Relaxed point defects in Nb4N5 (I4/m)

Each is one defect in a periodic cell, named by the atoms that it adds and removes. Nearby atoms may have rearranged, and its site needn't be the most stable one. Unless it was free, the lattice is the bulk crystal's, which may come from another functional.

K in place of one Nb atom (KN40Nb31), relaxed in r2SCAN:
72
Lattice="-6.8792 6.8792 0 -6.8792 -6.8792 0 6.8792 0 8.5596" pbc="T T T"
K -6.173 -4.937 0.001
N -8.377 -4.038 0.001
N -5.524 -2.635 0.001
Nb -7.586 -2.011 0.001
N -9.656 -1.364 0.001
N -2.761 -1.276 0.001
Nb -11.821 -0.77 0.001
Nb -4.916 -0.633 0.001
N -6.867 -0.026 0.001
Nb -8.828 0.708 0.001
Nb -2.141 0.841 0.001
N -10.835 1.169 0.001
N -4.062 1.431 0.001
Nb -6.127 1.933 0.001
N -8.197 2.728 0.001
N -5.562 4.078 0.001
Nb -7.677 4.819 0.001
N -6.86 6.564 0.001
N -3.455 -3.421 2.137
Nb -5.415 -2.688 2.125
N -0.641 -2.155 2.144
Nb -9.589 -1.493 2.13
N -4.746 -0.626 2.136
N -8.972 0.609 2.127
N -2.094 0.648 2.141
N -6.232 2.132 2.113
Nb -1.473 2.748 2.133
Nb -5.37 4.164 2.147
N -4.745 6.239 2.147
Nb -4.108 -5.382 2.165
N -7.511 -2.098 2.154
Nb -2.698 -1.495 2.163
Nb -4.145 1.474 2.192
Nb -8.386 2.71 2.172
N -3.44 3.441 2.173
N -6.192 -4.647 2.32
Nb -0.714 -1.956 4.25
Nb -6.165 1.935 4.246
N -4.086 -5.533 4.259
N -1.32 -4.075 4.284
N -5.563 -2.781 4.301
Nb -7.593 -1.956 4.313
N -2.802 -1.304 4.284
Nb -4.931 -0.707 4.292
Nb 1.948 -0.707 4.27
N -6.884 -0.008 4.279
N -0.004 -0.008 4.283
Nb -8.831 0.731 4.267
Nb -1.952 0.731 4.295
N -4.086 1.346 4.303
Nb 0.714 1.935 4.316
N -1.32 2.804 4.278
N -5.563 4.098 4.261
N -2.802 5.575 4.278
N -6.192 2.232 6.242
N -2.095 -6.231 6.421
Nb -1.472 -4.131 6.429
N -3.44 -3.439 6.389
Nb -5.369 -2.716 6.415
Nb 1.464 -2.688 6.437
N -0.632 -2.098 6.408
Nb -2.71 -1.493 6.432
N -4.745 -0.64 6.415
N 2.133 -0.626 6.426
N -2.093 0.609 6.435
Nb -4.108 1.497 6.397
Nb 2.735 1.474 6.37
N 0.647 2.132 6.449
Nb -1.506 2.71 6.39
N -3.455 3.458 6.426
N -0.641 4.725 6.417
Nb -2.698 5.384 6.399
